Relaxed crystal structures

V2O5 (Pmmn), relaxed in r2SCAN+U:
{"group": "Pmmn", "origin": 2, "cell": {"a": 11.503, "b": 3.549, "c": 4.379}, "sites": [["V", "4f", 0.1014, 0.25, 0.8869], ["O", "4f", 0.1037, 0.25, 0.5277], ["O", "4f", 0.9314, 0.25, 0.0059], ["O", "2a", 0.25, 0.25, -0.0049]]}

V2O5 (P4/nmm), relaxed in r2SCAN+U:
{"group": "P4/nmm", "origin": 2, "cell": {"a": 6.407, "c": 4.428}, "sites": [["V", "2c", 0.25, 0.25, 0.3179], ["V", "2a", 0.75, 0.25, 0], ["O", "2c", 0.25, 0.25, 0.6752], ["O", "8i", 0.25, 0.5338, 0.2237]]}

GdVO4 (I41/a), relaxed in r2SCAN+U:
{"group": "I4_1/a", "origin": 2, "cell": {"a": 5.073, "c": 11.369}, "sites": [["V", "4a", 0, 0.25, 0.125], ["Gd", "4b", 0, 0.25, 0.625], ["O", "16f", 0.1413, -0.0015, 0.2048]]}

V2O5 (Fdd2), relaxed in r2SCAN+U:
{"group": "Fdd2", "cell": {"a": 19.023, "b": 9.633, "c": 5.561}, "sites": [["V", "16b", 0.0748, 0.0855, 0.875], ["O", "8a", 0, 0, -0.0059], ["O", "16b", 0.1088, 0.2113, 0.0751], ["O", "16b", 0.0545, 0.1555, 0.6281]]}

V2O5 (Cc), relaxed in r2SCAN+U:
{"group": "Cc", "cell": {"a": 7.606, "b": 7.311, "c": 7.984, "beta": 122.01}, "sites": [["V", "4a", 0.004, 0.521, 0.0465], ["V", "4a", 0.0077, 0.1231, 0.2526], ["O", "4a", 0.0041, 0.5921, 0.2328], ["O", "4a", 0.223, -0.0135, 0.3485], ["O", "4a", 0.7864, -0.0056, 0.1414], ["O", "4a", -0.0038, 0.2695, 0.0789], ["O", "4a", 1.0168, 0.2537, 0.4312]]}

V2O5 (C2/c), relaxed in r2SCAN+U:
{"group": "C2/c", "cell": {"a": 11.851, "b": 4.648, "c": 5.339, "beta": 103.88}, "sites": [["V", "8f", 0.1413, 0.2391, 0.2404], ["O", "4e", 0, 0.1142, 0.25], ["O", "8f", 0.1093, 0.5625, 0.4817], ["O", "8f", 0.2961, 0.4316, 0.3677]]}

V2O5 (F-43m), relaxed in r2SCAN+U:
{"group": "F-43m", "cell": {"a": 9.109}, "sites": [["V", "16e", 0.1312, 0.1312, 0.1312], ["O", "24f", 0.1954, 0, 0], ["O", "16e", 0.3436, 0.3436, 0.3436]]}

V3O7 (P63/m), relaxed in r2SCAN+U:
{"group": "P6_3/m", "cell": {"a": 9.989, "c": 3.582}, "sites": [["V", "6h", 0.1235, 0.507, 0.25], ["O", "2c", "1/3", "2/3", 0.25], ["O", "6h", 0.143, 0.361, 0.25], ["O", "6h", 0.546, 0.0956, 0.25]]}

V2O3 (C2/c), relaxed in r2SCAN+U:
{"group": "C2/c", "cell": {"a": 8.655, "b": 5.06, "c": 5.48, "beta": 122.12}, "sites": [["V", "8f", 0.0999, 0.2497, 0.052], ["O", "4e", 0, 0.0599, 0.25], ["O", "8f", 0.1528, 0.4003, 0.7525]]}

V2O5 (I41), relaxed in r2SCAN+U:
{"group": "I4_1", "cell": {"a": 10.702, "c": 5.714}, "sites": [["V", "8b", 0.9072, 0.3713, 0.104], ["O", "4a", 0, 0, 0.7665], ["O", "8b", 0.9572, 0.3189, 0.3437], ["O", "8b", 0.7499, 0.4157, 0.1414]]}
